Relaxed structures: R-3m MgCN2(01-12) on P63mc GaN(10-10)

1 cell of MgCN2(01-12) on 1 of GaN(10-10), with [2-1-10] along [1-210]; the film is strained by +2.3% and −1.9% in the plane and +0.4% along its normal. The learned potential PET-MAD placed the film on the substrate, for up to three pairs of terminations. DFT then relaxed up to 6 Å on each side of the interface, with the rest of the substrate held and the rest of the film rigid, and the same atoms of each slab alone.

The interface (7 C, 14 Ga, 7 Mg and 28 N atoms), relaxed in r2SCAN+rVV10:
56
Lattice="3.1824 0 0 0 5.1828 0 0 0 50.4" pbc="T T F"
N 0.001 3.224 7.389
Ga 3.181 5.015 7.653
Ga 1.593 2.605 8.194
N 1.591 0.658 8.268
N 1.592 3.223 10.114
Ga 1.59 5.163 10.168
N 3.181 0.646 11.032
Ga 0.001 2.606 11.022
Ga 0 0 12.87
N 0 3.23 12.87
N 1.591 0.639 13.789
Ga 1.591 2.591 13.789
Ga 1.591 0 15.626
N 1.591 3.23 15.626
N 0 0.639 16.545
Ga 0 2.591 16.545
Ga 0 0 18.382
N 0 3.23 18.382
N 1.591 0.639 19.301
Ga 1.591 2.591 19.301
Ga 1.604 0.009 21.148
N 1.575 3.237 21.129
Ga 3.162 2.587 22.017
N 0.019 0.64 22.067
Ga 0.053 0.011 23.949
N 3.115 3.244 23.862
Ga 1.51 2.505 24.643
N 1.669 0.624 24.849
N 0.818 2.61 26.614
Mg 1.993 0.924 26.98
C 0.585 3.709 27.093
N 0.354 4.815 27.545
N 2.031 1.399 29.211
C 2.02 2.536 29.662
Mg 0.423 5.149 29.685
N 2.01 3.679 30.113
N 0.425 0.317 31.791
C 0.424 1.428 32.295
Mg 2.015 4.021 32.293
N 0.425 2.54 32.798
N 2.016 4.437 34.41
C 2.016 0.365 34.914
Mg 0.424 2.958 34.912
N 2.016 1.477 35.417
N 0.425 3.374 37.029
Mg 2.015 1.895 37.531
C 0.424 4.486 37.533
N 0.425 0.415 38.036
N 2.015 2.218 39.726
C 2.014 3.377 40.115
Mg 0.422 0.78 40.173
N 2.015 4.532 40.502
N 0.423 0.973 42.436
Mg 2.014 4.698 42.64
C 0.424 2.17 42.755
N 0.424 3.349 43.023

The strained slab of R-3m MgCN2(01-12) alone (7 C, 7 Mg and 14 N atoms), relaxed in r2SCAN+rVV10:
28
Lattice="3.1824 0 0 0 5.1828 0 0 0 30.24" pbc="T T F"
N 0.424 2.597 6.997
C 0.424 3.779 7.271
Mg 2.015 1.249 7.405
N 0.424 4.979 7.582
N 2.015 1.407 9.531
C 2.015 2.566 9.915
Mg 0.424 5.16 9.862
N 2.015 3.729 10.298
N 0.424 0.334 11.998
C 0.424 1.446 12.502
Mg 2.014 4.039 12.501
N 0.424 2.558 13.005
N 2.015 4.455 14.617
C 2.015 0.383 15.121
Mg 0.423 2.976 15.119
N 2.015 1.495 15.624
N 0.424 3.392 17.236
Mg 2.014 1.913 17.738
C 0.424 4.503 17.74
N 0.424 0.433 18.243
N 2.014 2.236 19.933
C 2.014 3.395 20.322
Mg 0.422 0.798 20.38
N 2.014 4.55 20.709
N 0.422 0.991 22.643
Mg 2.014 4.716 22.847
C 0.423 2.188 22.962
N 0.424 3.367 23.23
